Computed properties of Nb10SeO3 (Amm2)

This crystal was derived from Nb5S2 (I4/mmm; itself a constructed crystal) by replacing S by O, then replacing 25% of the O by Se in an ordered pattern.

Method
We optimised the atoms and lattice with plane-wave r2SCAN+D3(BJ), keeping the symmetry. For comparison we relaxed it with the hybrid HSE06+D3(BJ) and rVV10.

Computing times, on virtual CPUs of a shared AMD EPYC server
Method | k-points | One run
r2SCAN+D3(BJ) | 7×7×7 | 4.6 min on 1 CPU
rVV10 | 7×7×7 | 2.7 min on 1 CPU
r2SCAN+rVV10 | 7×7×7 | 1.8 min on 2 CPUs
HSE06+D3(BJ) | 7×7×7 | 2.2 min on 16 CPUs
One run is the wall time to compute the 14-atom cell from scratch, at fixed geometry with those k-points, plus any analysis of its bands, orbitals and charges, which differs between methods.

An atom moved by 0.9 Å as the cell relaxed, so its bonds may not be those that it was built with. HSE06+D3(BJ): In tests on layered crystals, this functional made a layer's own lattice about 1% too small, and put the layers about 3% too close. HSE06+D3(BJ) tends to make a metal's bands too wide and its moments too large, so a GGA is often nearer to measurement. The density of states is a broadened average over interpolated bands, and can be 20% or more from the value at the Fermi level itself.

Structure
The crystal is orthorhombic (Amm2). Its primitive cell in POSCAR format:
Nb10SeO3
1.0
-3.1314 3.1314 0
-3.1341 -3.1341 0
-1.5671 -1.5671 11.4472
Se O Nb
1 3 10
Direct
0 0.7217 0.5567
0.5 0.1638 0.6724
0.5 0.8276 0.3449
0 0.3276 0.3449
0 0.9972 0.0057
0.5 0.4967 0.0066
0 0.8392 0.3215
0.5 0.3428 0.3144
0.5 0.6496 0.7008
0 0.1496 0.7008
0 0.57 0.86
0.5 0.0677 0.8647
0.5 0.9235 0.153
0 0.4231 0.1537

Properties
Method | Formation energy (eV/atom) | Volume per atom (Å³) | Density of states within 0.4 eV of E_F (states/eV per atom)
r2SCAN+D3(BJ) | −0.915 | 16.05 | 0.67
HSE06+D3(BJ) | −0.848 | 15.33 | 0.50
rVV10 | −0.856 | 16.84 | 0.76

It has no band gap in r2SCAN+D3(BJ), and the states at the Fermi level are mainly Nb d. It has none in HSE06+D3(BJ) either.